Relaxed surfaces of EuCuSeF (P4/nmm)

Miller indices refer to the conventional cell with roughly a = 4.0 Å, c = 8.8 Å. A slab's termination, or an adsorbate's site, needn't be the most stable one. Unless it was free, the lattice is the bulk crystal's, which may come from another functional.

A (102) slab (8 Cu, 8 Eu, 8 F and 8 Se atoms, net moment 56 μB), relaxed in r2SCAN:
32
Lattice="4.0161 0 0 0 11.9032 0 0 0 25.8336" pbc="T T F"
F 1.004 1.09 7.729
Se 1.004 4.607 8.031
Cu 1.004 6.976 8.269
Eu 1.004 10.669 8.406
Eu 3.012 2.273 8.648
Se 3.012 8.29 8.567
Cu 3.012 5.581 9.178
F 3.012 11.73 9.242
Cu 1.004 4.472 10.498
F 1.004 10.421 10.764
Se 1.004 2.001 11.145
Eu 1.004 7.966 11.203
Se 3.012 5.551 11.682
Eu 3.012 11.526 11.771
Cu 3.012 3.093 12.167
F 3.012 9.056 12.172
Cu 1.004 1.744 13.667
F 1.004 7.684 13.662
Eu 1.004 5.214 14.062
Se 1.004 11.188 14.151
Eu 3.012 8.774 14.63
Se 3.012 2.835 14.689
F 3.012 6.319 15.07
Cu 3.012 0.364 15.335
F 1.004 5.009 16.592
Cu 1.004 11.159 16.655
Eu 1.004 2.564 17.186
Se 1.004 8.45 17.267
Eu 3.012 6.07 17.427
Cu 3.012 9.763 17.565
Se 3.012 0.23 17.803
F 3.012 3.746 18.105

A (112) slab (10 Cu, 10 Eu, 10 F and 10 Se atoms, net moment 70 μB), relaxed in r2SCAN:
40
Lattice="5.6796 0 0 0 10.4608 0 0 0 25.7978" pbc="T T F"
Se 2.84 7.744 7.727
Eu 0 2.59 7.946
F 1.313 0.627 8.094
F 4.366 0.627 8.094
Se 2.84 3.732 8.336
Eu 0 9.034 8.448
Cu 1.598 5.851 8.522
Cu 4.082 5.851 8.522
Eu 2.84 0.958 9.903
Se 0 6.237 10.214
Cu 1.558 4.204 10.549
Cu 4.122 4.204 10.549
F 1.387 9.509 10.48
F 4.293 9.509 10.48
Se 0 2.286 10.919
Eu 2.84 7.58 10.92
Eu 0 9.989 12.463
Se 2.84 4.826 12.597
Cu 1.499 2.752 12.899
Cu 4.18 2.752 12.899
F 1.4 7.982 12.899
F 4.28 7.982 12.899
Se 2.84 0.677 13.201
Eu 0 5.975 13.335
Se 0 3.217 14.878
Eu 2.84 8.384 14.878
Cu 1.558 1.299 15.249
Cu 4.122 1.299 15.249
F 1.387 6.455 15.317
F 4.293 6.455 15.317
Se 0 9.727 15.583
Eu 2.84 4.546 15.894
Eu 0 6.93 17.35
Cu 1.598 10.113 17.276
Cu 4.082 10.113 17.276
Se 2.84 1.771 17.462
F 1.313 4.876 17.704
F 4.366 4.876 17.704
Eu 0 2.914 17.851
Se 2.84 8.22 18.071

A (101) slab (6 Cu, 6 Eu, 6 F and 6 Se atoms, net moment 42 μB), relaxed in r2SCAN:
24
Lattice="4.0161 0 0 0 9.6591 0 0 0 25.8058" pbc="T T F"
Eu 1.004 2.142 7.926
F 3.012 3.347 8.207
Se 3.012 0.012 8.836
Cu 1.004 8.382 8.943
Se 1.004 6.088 9.45
F 1.004 2.697 10.191
Cu 3.012 7.37 10.279
Eu 3.012 4.105 10.687
Eu 1.004 0.54 11.451
Cu 1.004 6.725 11.862
F 3.012 1.894 11.96
Se 3.012 8.095 12.668
Se 1.004 4.544 13.138
F 1.004 1.086 13.845
Cu 3.012 5.914 13.944
Eu 3.012 2.44 14.355
Eu 1.004 8.535 15.119
Cu 1.004 5.27 15.527
F 3.012 0.283 15.615
Se 3.012 6.551 16.355
Cu 3.012 4.258 16.863
Se 1.004 2.968 16.97
F 1.004 9.292 17.599
Eu 3.012 0.838 17.88

A (103) slab (10 Cu, 10 Eu, 10 F and 10 Se atoms, net moment 68 μB), relaxed in r2SCAN with the first 12 atoms held:
40
Lattice="4.0161 0 0 0 14.9107 0 0 0 27.2903" pbc="T T F"
Cu 3.012 4.364 12.462
Se 3.012 6.875 12.497
Eu 1.004 9.336 12.465
F 1.004 11.82 12.462
Se 1.004 0.231 13.611
Cu 1.004 2.742 13.645
F 3.012 10.197 13.645
Eu 3.012 12.68 13.642
Cu 3.012 1.119 14.828
Eu 1.004 6.091 14.831
F 1.004 8.574 14.828
Se 3.012 3.629 14.863
F 1.004 3.316 7.756
Se 3.012 13.624 7.882
Eu 1.004 0.849 7.978
Se 1.004 6.636 8.724
Eu 3.012 4.276 8.862
F 3.012 1.858 9.038
Cu 1.004 8.916 9.422
Cu 3.012 7.427 10.034
Eu 1.004 12.602 9.958
Se 3.012 10.071 10.087
F 1.004 0.208 10.258
Cu 1.004 6.052 11.12
Se 1.004 3.512 11.249
F 3.012 13.426 11.309
Eu 3.012 0.987 11.376
Se 1.004 11.843 15.797
F 3.012 6.95 15.981
Eu 3.012 9.485 16.021
Cu 1.004 13.889 17.065
Se 3.012 0.309 17.199
Eu 1.004 2.687 17.227
F 1.004 5.288 17.194
Cu 3.012 12.35 17.598
Eu 3.012 6.193 18.228
F 3.012 3.741 18.337
Cu 1.004 11.248 18.288
Se 1.004 8.538 18.542
Cu 3.012 10.09 18.858
